Relaxed structures from a DFT study of NH2 adsorbed on Ir(111) precovered with 1.9 acac per nm²

They can include metastable forms and reference structures, such as a clean host or a free molecule. Learned potentials proposed many of the starting structures, and made any amorphous part.

A slab (C15H23Ir150NO6), relaxed in rev-vdW-DF2 with the first 100 atoms held:
195
Lattice="13.643 0 0 -6.8215 11.8152 0 0 0 30" pbc="T T F"
Ir 1.364 0.788 6
Ir 4.093 0.788 6
Ir 6.821 0.788 6
Ir 9.55 0.788 6
Ir 12.279 0.788 6
Ir 0 3.151 6
Ir 2.729 3.151 6
Ir 5.457 3.151 6
Ir 8.186 3.151 6
Ir 10.914 3.151 6
Ir -1.364 5.514 6
Ir 1.364 5.514 6
Ir 4.093 5.514 6
Ir 6.822 5.514 6
Ir 9.55 5.514 6
Ir -2.729 7.877 6
Ir 0 7.877 6
Ir 2.729 7.877 6
Ir 5.457 7.877 6
Ir 8.186 7.877 6
Ir -4.093 10.24 6
Ir -1.364 10.24 6
Ir 1.364 10.24 6
Ir 4.093 10.24 6
Ir 6.822 10.24 6
Ir 0 0 8.228
Ir 2.729 0 8.228
Ir 5.457 0 8.228
Ir 8.186 0 8.228
Ir 10.914 0 8.228
Ir -1.364 2.363 8.228
Ir 1.364 2.363 8.228
Ir 4.093 2.363 8.228
Ir 6.822 2.363 8.228
Ir 9.55 2.363 8.228
Ir -2.729 4.726 8.228
Ir 0 4.726 8.228
Ir 2.729 4.726 8.228
Ir 5.457 4.726 8.228
Ir 8.186 4.726 8.228
Ir -4.093 7.089 8.228
Ir -1.364 7.089 8.228
Ir 1.364 7.089 8.228
Ir 4.093 7.089 8.228
Ir 6.821 7.089 8.228
Ir -5.457 9.452 8.228
Ir -2.729 9.452 8.228
Ir 0 9.452 8.228
Ir 2.729 9.452 8.228
Ir 5.457 9.452 8.228
Ir 0 1.575 10.456
Ir 2.729 1.575 10.456
Ir 5.457 1.575 10.456
Ir 8.186 1.575 10.456
Ir 10.914 1.575 10.456
Ir -1.364 3.938 10.456
Ir 1.364 3.938 10.456
Ir 4.093 3.938 10.456
Ir 6.822 3.938 10.456
Ir 9.55 3.938 10.456
Ir -2.729 6.301 10.456
Ir 0 6.301 10.456
Ir 2.729 6.301 10.456
Ir 5.457 6.301 10.456
Ir 8.186 6.301 10.456
Ir -4.093 8.665 10.456
Ir -1.364 8.665 10.456
Ir 1.364 8.665 10.456
Ir 4.093 8.665 10.456
Ir 6.821 8.665 10.456
Ir -5.457 11.027 10.456
Ir -2.729 11.027 10.456
Ir 0 11.027 10.456
Ir 2.729 11.027 10.456
Ir 5.457 11.027 10.456
Ir 1.364 0.788 12.684
Ir 4.093 0.788 12.684
Ir 6.821 0.788 12.684
Ir 9.55 0.788 12.684
Ir 12.279 0.788 12.684
Ir 0 3.151 12.684
Ir 2.729 3.151 12.684
Ir 5.457 3.151 12.684
Ir 8.186 3.151 12.684
Ir 10.914 3.151 12.684
Ir -1.364 5.514 12.684
Ir 1.364 5.514 12.684
Ir 4.093 5.514 12.684
Ir 6.822 5.514 12.684
Ir 9.55 5.514 12.684
Ir -2.729 7.877 12.684
Ir 0 7.877 12.684
Ir 2.729 7.877 12.684
Ir 5.457 7.877 12.684
Ir 8.186 7.877 12.684
Ir -4.093 10.24 12.684
Ir -1.364 10.24 12.684
Ir 1.364 10.24 12.684
Ir 4.093 10.24 12.684
Ir 6.822 10.24 12.684
Ir 5.45 0.007 14.932
Ir -1.363 2.385 14.921
Ir 1.368 2.357 14.879
Ir 4.113 2.365 14.906
Ir 6.815 2.361 14.917
Ir 9.549 2.36 14.879
Ir -0.001 4.73 14.888
Ir 2.741 4.733 14.884
Ir 5.46 4.721 14.907
Ir 8.171 4.718 14.912
Ir 10.911 4.722 14.893
Ir -1.364 7.1 14.914
Ir 1.35 7.099 14.949
Ir 4.103 7.092 14.929
Ir 6.797 7.079 14.913
Ir 9.534 7.103 14.875
Ir -0.01 9.432 14.935
Ir -5.458 9.471 14.909
Ir -2.74 9.461 14.906
Ir 2.728 9.45 14.907
Ir 5.452 9.461 14.914
Ir -4.094 11.813 14.906
Ir 1.365 11.804 14.893
Ir 4.103 11.809 14.921
Ir 6.816 11.807 14.948
Ir 1.416 3.901 17.05
Ir -2.805 6.289 17.015
Ir -0.008 11.044 17.049
Ir 0.008 1.614 17.067
Ir 2.721 1.605 17.057
Ir 5.441 1.571 17.133
Ir 8.216 1.566 17.064
Ir 10.902 1.603 17.082
Ir 9.546 3.921 17.079
Ir -0.001 6.247 17.145
Ir 2.703 6.291 17.052
Ir 5.449 6.329 17.136
Ir 8.184 6.304 17.068
Ir -1.383 8.622 17.115
Ir 6.846 8.645 17.061
Ir 1.328 8.66 17.127
Ir 4.106 8.674 17.133
Ir -5.474 11.036 17.134
Ir -2.742 11.032 17.143
Ir 5.443 11.062 17.136
Ir -1.363 3.939 17.201
Ir 6.854 3.92 17.174
Ir 4.094 3.974 17.181
Ir -4.099 8.645 17.18
Ir 2.697 11.031 17.18
N -0.723 5.167 18.788
C 4.808 4.564 19.132
O 4.992 5.934 19.076
O -1.95 8.403 19.057
C -3.206 8.969 19.129
O 1.437 9.279 19.055
C 2.554 10.086 19.126
C 6.229 3.917 19.212
C 3.793 9.152 19.185
C -3.013 10.515 19.192
O 5.538 10.794 19.23
O -5.295 11.248 19.231
O 5.665 1.585 19.252
H -1.433 5.648 19.349
H -0.009 4.751 19.392
H 3.529 8.229 19.725
C 4.997 9.763 19.729
H -2.086 10.728 19.748
C 6.231 2.58 19.793
H 6.877 4.596 19.791
C -4.148 11.232 19.761
H 2.898 4.76 20.1
H -4.086 7.252 20.091
H 1.485 11.677 20.095
C -4.016 8.338 20.25
C 2.408 11.101 20.249
H 3.617 3.136 20.268
C 3.839 4.212 20.251
H -5.035 8.748 20.287
H 3.259 11.796 20.278
H 5.89 8.128 20.728
H 3.678 0.837 20.975
H 7.981 2.52 20.988
C 5.625 9.176 20.954
C 2.833 0.136 21.065
C 6.898 2.351 21.115
H 4.268 4.516 21.225
H -3.511 8.522 21.217
H 6.519 9.741 21.245
H 2.333 10.569 21.216
H 1.917 0.675 21.332
H 6.733 1.327 21.469
H 4.898 9.148 21.782
H 6.544 3.082 21.859
H -3.721 11.235 21.86

A slab (C15H23Ir150NO6), relaxed in rev-vdW-DF2 with the first 100 atoms held:
195
Lattice="13.643 0 0 -6.8215 11.8152 0 0 0 30" pbc="T T F"
Ir 1.364 0.788 6
Ir 4.093 0.788 6
Ir 6.821 0.788 6
Ir 9.55 0.788 6
Ir 12.279 0.788 6
Ir 0 3.151 6
Ir 2.729 3.151 6
Ir 5.457 3.151 6
Ir 8.186 3.151 6
Ir 10.914 3.151 6
Ir -1.364 5.514 6
Ir 1.364 5.514 6
Ir 4.093 5.514 6
Ir 6.822 5.514 6
Ir 9.55 5.514 6
Ir -2.729 7.877 6
Ir 0 7.877 6
Ir 2.729 7.877 6
Ir 5.457 7.877 6
Ir 8.186 7.877 6
Ir -4.093 10.24 6
Ir -1.364 10.24 6
Ir 1.364 10.24 6
Ir 4.093 10.24 6
Ir 6.822 10.24 6
Ir 0 0 8.228
Ir 2.729 0 8.228
Ir 5.457 0 8.228
Ir 8.186 0 8.228
Ir 10.914 0 8.228
Ir -1.364 2.363 8.228
Ir 1.364 2.363 8.228
Ir 4.093 2.363 8.228
Ir 6.822 2.363 8.228
Ir 9.55 2.363 8.228
Ir -2.729 4.726 8.228
Ir 0 4.726 8.228
Ir 2.729 4.726 8.228
Ir 5.457 4.726 8.228
Ir 8.186 4.726 8.228
Ir -4.093 7.089 8.228
Ir -1.364 7.089 8.228
Ir 1.364 7.089 8.228
Ir 4.093 7.089 8.228
Ir 6.821 7.089 8.228
Ir -5.457 9.452 8.228
Ir -2.729 9.452 8.228
Ir 0 9.452 8.228
Ir 2.729 9.452 8.228
Ir 5.457 9.452 8.228
Ir 0 1.575 10.456
Ir 2.729 1.575 10.456
Ir 5.457 1.575 10.456
Ir 8.186 1.575 10.456
Ir 10.914 1.575 10.456
Ir -1.364 3.938 10.456
Ir 1.364 3.938 10.456
Ir 4.093 3.938 10.456
Ir 6.822 3.938 10.456
Ir 9.55 3.938 10.456
Ir -2.729 6.301 10.456
Ir 0 6.301 10.456
Ir 2.729 6.301 10.456
Ir 5.457 6.301 10.456
Ir 8.186 6.301 10.456
Ir -4.093 8.665 10.456
Ir -1.364 8.665 10.456
Ir 1.364 8.665 10.456
Ir 4.093 8.665 10.456
Ir 6.821 8.665 10.456
Ir -5.457 11.027 10.456
Ir -2.729 11.027 10.456
Ir 0 11.027 10.456
Ir 2.729 11.027 10.456
Ir 5.457 11.027 10.456
Ir 1.364 0.788 12.684
Ir 4.093 0.788 12.684
Ir 6.821 0.788 12.684
Ir 9.55 0.788 12.684
Ir 12.279 0.788 12.684
Ir 0 3.151 12.684
Ir 2.729 3.151 12.684
Ir 5.457 3.151 12.684
Ir 8.186 3.151 12.684
Ir 10.914 3.151 12.684
Ir -1.364 5.514 12.684
Ir 1.364 5.514 12.684
Ir 4.093 5.514 12.684
Ir 6.822 5.514 12.684
Ir 9.55 5.514 12.684
Ir -2.729 7.877 12.684
Ir 0 7.877 12.684
Ir 2.729 7.877 12.684
Ir 5.457 7.877 12.684
Ir 8.186 7.877 12.684
Ir -4.093 10.24 12.684
Ir -1.364 10.24 12.684
Ir 1.364 10.24 12.684
Ir 4.093 10.24 12.684
Ir 6.822 10.24 12.684
Ir 0.006 0.011 14.894
Ir 2.747 0.007 14.94
Ir 5.453 0.001 14.939
Ir 8.187 0.01 14.903
Ir 10.923 0.013 14.898
Ir 1.36 2.371 14.911
Ir 6.823 2.353 14.946
Ir 9.551 2.365 14.881
Ir 12.277 2.364 14.948
Ir -2.713 4.735 14.936
Ir -0.002 4.716 14.919
Ir 2.731 4.708 14.932
Ir 5.449 4.707 14.904
Ir 8.171 4.721 14.881
Ir -4.087 7.091 14.896
Ir -1.376 7.086 14.913
Ir 1.369 7.077 14.878
Ir 4.11 7.066 14.925
Ir 6.804 7.077 14.898
Ir -5.448 9.447 14.9
Ir -2.728 9.448 14.901
Ir -0.01 9.445 14.895
Ir 2.73 9.443 14.875
Ir 5.464 9.453 14.894
Ir 4.089 2.355 14.951
Ir 9.523 3.991 17.03
Ir 8.183 6.313 17.035
Ir 2.744 10.956 17.042
Ir 2.715 1.546 17.109
Ir 5.507 1.564 17.126
Ir -1.394 3.923 17.128
Ir -2.711 6.306 17.131
Ir 0.028 6.346 17.065
Ir 2.72 6.321 17.074
Ir 5.471 6.34 17.143
Ir -4.116 8.656 17.146
Ir 1.377 8.656 17.072
Ir 4.088 8.674 17.073
Ir 6.81 8.684 17.069
Ir -5.482 10.993 17.053
Ir -2.7 11.03 17.11
Ir 0.054 11.014 17.062
Ir 5.461 11.015 17.081
Ir 0.019 1.549 17.181
Ir 8.233 1.591 17.165
Ir 10.898 1.562 17.152
Ir 4.091 3.94 17.151
Ir 1.346 3.987 17.157
Ir 6.834 3.978 17.174
Ir -1.349 8.679 17.186
N 9.578 1.56 18.792
O -2.265 10.647 19.046
O 2.205 1.424 19.064
C 0.911 1.911 19.125
C 6.123 4.547 19.127
O 5.946 5.912 19.079
C -2.097 9.282 19.124
O 5.304 1.577 19.204
C 1.029 3.468 19.202
C 4.697 3.888 19.198
O -1.286 4.07 19.228
O -3.006 6.326 19.238
C -3.528 8.662 19.192
H 9.574 0.719 19.376
H 9.6 2.404 19.373
C 4.774 2.554 19.797
H 1.928 3.721 19.786
C -0.145 4.114 19.77
H 4.057 4.559 19.795
C -3.566 7.327 19.77
H -4.17 9.358 19.754
H 8.08 4.65 20.014
H 0.142 0.144 20.089
H -0.179 9.424 20.096
C 0.142 1.231 20.248
C 7.111 4.177 20.225
H -0.9 1.579 20.289
H 7.256 3.088 20.284
H -0.968 7.835 20.291
C -1.142 8.919 20.251
H 8.28 7.22 20.881
H 0.675 5.663 20.967
C -0.042 4.832 21.082
C 9.363 7.107 21.068
H 0.636 1.443 21.216
C 4.34 2.323 21.211
H 6.744 4.549 21.2
H -1.567 9.259 21.215
H 3.279 2.596 21.311
H -1.018 5.228 21.386
H 4.472 1.268 21.48
H 9.554 6.099 21.457
H -3.996 7.872 21.805
H 4.913 2.972 21.892
H 0.363 4.163 21.858

A slab (C15H23Ir150NO6), relaxed in rev-vdW-DF2 with the first 100 atoms held:
195
Lattice="13.643 0 0 -6.8215 11.8152 0 0 0 30" pbc="T T F"
Ir 1.364 0.788 6
Ir 4.093 0.788 6
Ir 6.821 0.788 6
Ir 9.55 0.788 6
Ir 12.279 0.788 6
Ir 0 3.151 6
Ir 2.729 3.151 6
Ir 5.457 3.151 6
Ir 8.186 3.151 6
Ir 10.914 3.151 6
Ir -1.364 5.514 6
Ir 1.364 5.514 6
Ir 4.093 5.514 6
Ir 6.822 5.514 6
Ir 9.55 5.514 6
Ir -2.729 7.877 6
Ir 0 7.877 6
Ir 2.729 7.877 6
Ir 5.457 7.877 6
Ir 8.186 7.877 6
Ir -4.093 10.24 6
Ir -1.364 10.24 6
Ir 1.364 10.24 6
Ir 4.093 10.24 6
Ir 6.822 10.24 6
Ir 0 0 8.228
Ir 2.729 0 8.228
Ir 5.457 0 8.228
Ir 8.186 0 8.228
Ir 10.914 0 8.228
Ir -1.364 2.363 8.228
Ir 1.364 2.363 8.228
Ir 4.093 2.363 8.228
Ir 6.822 2.363 8.228
Ir 9.55 2.363 8.228
Ir -2.729 4.726 8.228
Ir 0 4.726 8.228
Ir 2.729 4.726 8.228
Ir 5.457 4.726 8.228
Ir 8.186 4.726 8.228
Ir -4.093 7.089 8.228
Ir -1.364 7.089 8.228
Ir 1.364 7.089 8.228
Ir 4.093 7.089 8.228
Ir 6.821 7.089 8.228
Ir -5.457 9.452 8.228
Ir -2.729 9.452 8.228
Ir 0 9.452 8.228
Ir 2.729 9.452 8.228
Ir 5.457 9.452 8.228
Ir 0 1.575 10.456
Ir 2.729 1.575 10.456
Ir 5.457 1.575 10.456
Ir 8.186 1.575 10.456
Ir 10.914 1.575 10.456
Ir -1.364 3.938 10.456
Ir 1.364 3.938 10.456
Ir 4.093 3.938 10.456
Ir 6.822 3.938 10.456
Ir 9.55 3.938 10.456
Ir -2.729 6.301 10.456
Ir 0 6.301 10.456
Ir 2.729 6.301 10.456
Ir 5.457 6.301 10.456
Ir 8.186 6.301 10.456
Ir -4.093 8.665 10.456
Ir -1.364 8.665 10.456
Ir 1.364 8.665 10.456
Ir 4.093 8.665 10.456
Ir 6.821 8.665 10.456
Ir -5.457 11.027 10.456
Ir -2.729 11.027 10.456
Ir 0 11.027 10.456
Ir 2.729 11.027 10.456
Ir 5.457 11.027 10.456
Ir 1.364 0.788 12.684
Ir 4.093 0.788 12.684
Ir 6.821 0.788 12.684
Ir 9.55 0.788 12.684
Ir 12.279 0.788 12.684
Ir 0 3.151 12.684
Ir 2.729 3.151 12.684
Ir 5.457 3.151 12.684
Ir 8.186 3.151 12.684
Ir 10.914 3.151 12.684
Ir -1.364 5.514 12.684
Ir 1.364 5.514 12.684
Ir 4.093 5.514 12.684
Ir 6.822 5.514 12.684
Ir 9.55 5.514 12.684
Ir -2.729 7.877 12.684
Ir 0 7.877 12.684
Ir 2.729 7.877 12.684
Ir 5.457 7.877 12.684
Ir 8.186 7.877 12.684
Ir -4.093 10.24 12.684
Ir -1.364 10.24 12.684
Ir 1.364 10.24 12.684
Ir 4.093 10.24 12.684
Ir 6.822 10.24 12.684
Ir 5.448 0.006 14.939
Ir 1.358 2.354 14.881
Ir 4.11 2.359 14.906
Ir 6.814 2.36 14.91
Ir 9.565 2.355 14.902
Ir -0.004 4.724 14.888
Ir 2.743 4.723 14.884
Ir 5.458 4.719 14.899
Ir 8.171 4.72 14.907
Ir 10.912 4.723 14.894
Ir -1.361 7.102 14.916
Ir 1.35 7.077 14.922
Ir 4.104 7.094 14.938
Ir 6.799 7.08 14.918
Ir 9.535 7.104 14.873
Ir -0.024 9.441 14.915
Ir 2.733 9.445 14.912
Ir -5.459 9.47 14.902
Ir -2.739 9.462 14.908
Ir 5.449 9.457 14.914
Ir -4.097 11.811 14.914
Ir 1.365 11.805 14.891
Ir 4.098 11.811 14.909
Ir 6.817 11.809 14.94
Ir 12.261 2.373 14.955
Ir 8.179 1.576 17.042
Ir -2.802 6.296 17.014
Ir 0.013 1.599 17.069
Ir 2.716 1.603 17.062
Ir 5.437 1.562 17.136
Ir 10.89 1.62 17.137
Ir 1.414 3.9 17.051
Ir 9.54 3.954 17.069
Ir 2.688 6.29 17.055
Ir 5.445 6.324 17.125
Ir 8.183 6.308 17.07
Ir -1.356 8.635 17.133
Ir 1.349 8.668 17.073
Ir 4.062 8.662 17.131
Ir 6.851 8.659 17.06
Ir -5.478 11.033 17.136
Ir 0.018 11.016 17.066
Ir 5.456 11.017 17.145
Ir 6.846 3.926 17.16
Ir -1.343 3.967 17.19
Ir 4.094 3.966 17.175
Ir 0.014 6.276 17.154
Ir -4.09 8.646 17.173
Ir -2.738 11.029 17.153
Ir 2.71 11.051 17.173
N -0.715 5.184 18.788
O 10.381 1.187 19.072
C 4.821 4.551 19.123
O 5.002 5.918 19.056
O -1.958 8.398 19.067
C -3.217 8.96 19.128
C 3.428 11.63 19.127
C 6.245 3.916 19.204
O 4.317 8.693 19.214
C -3.03 10.507 19.204
C 4.863 11.025 19.195
O 5.684 1.584 19.256
H -1.427 5.663 19.349
O -5.324 11.215 19.253
H -0.003 4.766 19.393
C 4.904 9.677 19.748
C 6.273 2.578 19.778
H 6.892 4.602 19.772
H -2.106 10.723 19.762
C -4.165 11.225 19.768
H 5.513 11.713 19.757
H 1.479 11.669 20.047
H 2.918 4.752 20.105
H -4.082 7.232 20.082
C 3.858 4.202 20.248
C -4.032 8.319 20.24
C 2.464 11.217 20.229
H 3.637 3.126 20.267
H 8.585 8.709 20.262
H 2.338 10.126 20.265
H 8.092 2.427 20.842
H 3.69 0.839 20.949
C 5.609 9.423 21.045
H 6.623 9.847 20.985
C 2.829 0.159 21.053
C 7.011 2.343 21.059
H 4.296 4.506 21.219
H -3.543 8.512 21.215
H 2.845 11.576 21.205
H 1.925 0.727 21.305
H 5.651 8.348 21.258
H 6.808 1.34 21.454
H 6.767 3.115 21.803
H 5.089 9.952 21.861
H -3.747 11.272 21.867

A slab (C15H23Ir150NO6), relaxed in rev-vdW-DF2 with the first 100 atoms held:
195
Lattice="13.643 0 0 -6.8215 11.8152 0 0 0 30" pbc="T T F"
Ir 1.364 0.788 6
Ir 4.093 0.788 6
Ir 6.821 0.788 6
Ir 9.55 0.788 6
Ir 12.279 0.788 6
Ir 0 3.151 6
Ir 2.729 3.151 6
Ir 5.457 3.151 6
Ir 8.186 3.151 6
Ir 10.914 3.151 6
Ir -1.364 5.514 6
Ir 1.364 5.514 6
Ir 4.093 5.514 6
Ir 6.822 5.514 6
Ir 9.55 5.514 6
Ir -2.729 7.877 6
Ir 0 7.877 6
Ir 2.729 7.877 6
Ir 5.457 7.877 6
Ir 8.186 7.877 6
Ir -4.093 10.24 6
Ir -1.364 10.24 6
Ir 1.364 10.24 6
Ir 4.093 10.24 6
Ir 6.822 10.24 6
Ir 0 0 8.228
Ir 2.729 0 8.228
Ir 5.457 0 8.228
Ir 8.186 0 8.228
Ir 10.914 0 8.228
Ir -1.364 2.363 8.228
Ir 1.364 2.363 8.228
Ir 4.093 2.363 8.228
Ir 6.822 2.363 8.228
Ir 9.55 2.363 8.228
Ir -2.729 4.726 8.228
Ir 0 4.726 8.228
Ir 2.729 4.726 8.228
Ir 5.457 4.726 8.228
Ir 8.186 4.726 8.228
Ir -4.093 7.089 8.228
Ir -1.364 7.089 8.228
Ir 1.364 7.089 8.228
Ir 4.093 7.089 8.228
Ir 6.821 7.089 8.228
Ir -5.457 9.452 8.228
Ir -2.729 9.452 8.228
Ir 0 9.452 8.228
Ir 2.729 9.452 8.228
Ir 5.457 9.452 8.228
Ir 0 1.575 10.456
Ir 2.729 1.575 10.456
Ir 5.457 1.575 10.456
Ir 8.186 1.575 10.456
Ir 10.914 1.575 10.456
Ir -1.364 3.938 10.456
Ir 1.364 3.938 10.456
Ir 4.093 3.938 10.456
Ir 6.822 3.938 10.456
Ir 9.55 3.938 10.456
Ir -2.729 6.301 10.456
Ir 0 6.301 10.456
Ir 2.729 6.301 10.456
Ir 5.457 6.301 10.456
Ir 8.186 6.301 10.456
Ir -4.093 8.665 10.456
Ir -1.364 8.665 10.456
Ir 1.364 8.665 10.456
Ir 4.093 8.665 10.456
Ir 6.821 8.665 10.456
Ir -5.457 11.027 10.456
Ir -2.729 11.027 10.456
Ir 0 11.027 10.456
Ir 2.729 11.027 10.456
Ir 5.457 11.027 10.456
Ir 1.364 0.788 12.684
Ir 4.093 0.788 12.684
Ir 6.821 0.788 12.684
Ir 9.55 0.788 12.684
Ir 12.279 0.788 12.684
Ir 0 3.151 12.684
Ir 2.729 3.151 12.684
Ir 5.457 3.151 12.684
Ir 8.186 3.151 12.684
Ir 10.914 3.151 12.684
Ir -1.364 5.514 12.684
Ir 1.364 5.514 12.684
Ir 4.093 5.514 12.684
Ir 6.822 5.514 12.684
Ir 9.55 5.514 12.684
Ir -2.729 7.877 12.684
Ir 0 7.877 12.684
Ir 2.729 7.877 12.684
Ir 5.457 7.877 12.684
Ir 8.186 7.877 12.684
Ir -4.093 10.24 12.684
Ir -1.364 10.24 12.684
Ir 1.364 10.24 12.684
Ir 4.093 10.24 12.684
Ir 6.822 10.24 12.684
Ir 10.921 0.003 14.885
Ir -1.361 2.386 14.922
Ir 1.37 2.36 14.886
Ir 4.106 2.356 14.896
Ir 6.822 2.358 14.9
Ir 9.542 2.36 14.896
Ir -2.723 4.723 14.9
Ir 0.006 4.731 14.886
Ir 2.742 4.744 14.886
Ir 5.474 4.734 14.936
Ir 8.173 4.728 14.937
Ir -1.353 7.087 14.891
Ir 1.361 7.092 14.948
Ir 4.087 7.103 14.907
Ir 6.805 7.085 14.945
Ir 9.525 7.091 14.894
Ir -2.739 9.446 14.889
Ir 2.724 9.444 14.924
Ir 5.456 9.443 14.932
Ir 8.173 9.443 14.904
Ir 0.008 9.456 14.949
Ir -6.81 11.803 14.926
Ir -4.11 11.803 14.899
Ir -1.357 11.813 14.9
Ir 1.353 11.812 14.916
Ir 1.424 3.903 17.049
Ir 4.08 3.906 17.048
Ir -2.758 6.348 17.032
Ir -2.725 11.029 17.037
Ir 0.003 1.593 17.078
Ir 2.727 1.583 17.066
Ir 5.438 1.561 17.146
Ir 10.926 1.588 17.079
Ir 6.852 3.942 17.109
Ir 9.597 3.939 17.057
Ir 5.441 6.277 17.105
Ir 8.219 6.304 17.119
Ir 1.328 8.638 17.133
Ir -1.401 8.653 17.064
Ir 0.014 11.025 17.133
Ir -5.447 11.073 17.141
Ir 2.759 11.082 17.068
Ir 5.449 11.056 17.076
Ir 8.201 1.588 17.186
Ir -1.333 3.941 17.183
Ir -0.005 6.264 17.157
Ir 2.758 6.277 17.183
Ir -4.086 8.695 17.177
Ir 4.075 8.716 17.157
Ir 6.815 8.671 17.151
N -0.693 5.131 18.793
O 7.288 3.56 19.043
C 7.457 2.194 19.123
O 4.936 6.149 19.063
C 3.645 6.642 19.126
C -4.794 9.279 19.126
O -4.967 10.644 19.077
C 6.028 1.572 19.191
O 8.025 6.311 19.199
C 3.767 8.198 19.202
C 7.421 8.623 19.198
O 1.454 8.809 19.227
O -0.272 11.05 19.236
H 0.031 4.706 19.38
H -1.428 5.548 19.37
C 5.992 0.236 19.77
H 5.384 2.267 19.753
C 7.495 7.286 19.794
H 4.666 8.45 19.784
C 2.595 8.853 19.767
H 6.783 9.295 19.795
H -2.832 9.374 20.008
H 9.373 2.341 20.098
H 2.867 4.882 20.096
C -3.803 8.905 20.219
H 8.586 0.751 20.297
C 8.41 1.835 20.253
C 2.877 5.97 20.256
H 1.842 6.337 20.31
H -3.654 7.818 20.275
H 4.199 0.128 20.887
H 3.417 10.416 20.943
C 5.283 0.014 21.07
C 2.704 9.583 21.071
H 7.983 2.177 21.215
H 3.382 6.174 21.22
C 7.061 7.053 21.208
H -4.17 9.276 21.195
H 6.018 7.378 21.328
H 1.728 9.979 21.377
H 7.147 5.989 21.459
H -1.347 10.821 21.456
H 5.57 0.778 21.808
H 7.676 7.661 21.892
H 3.116 8.924 21.851
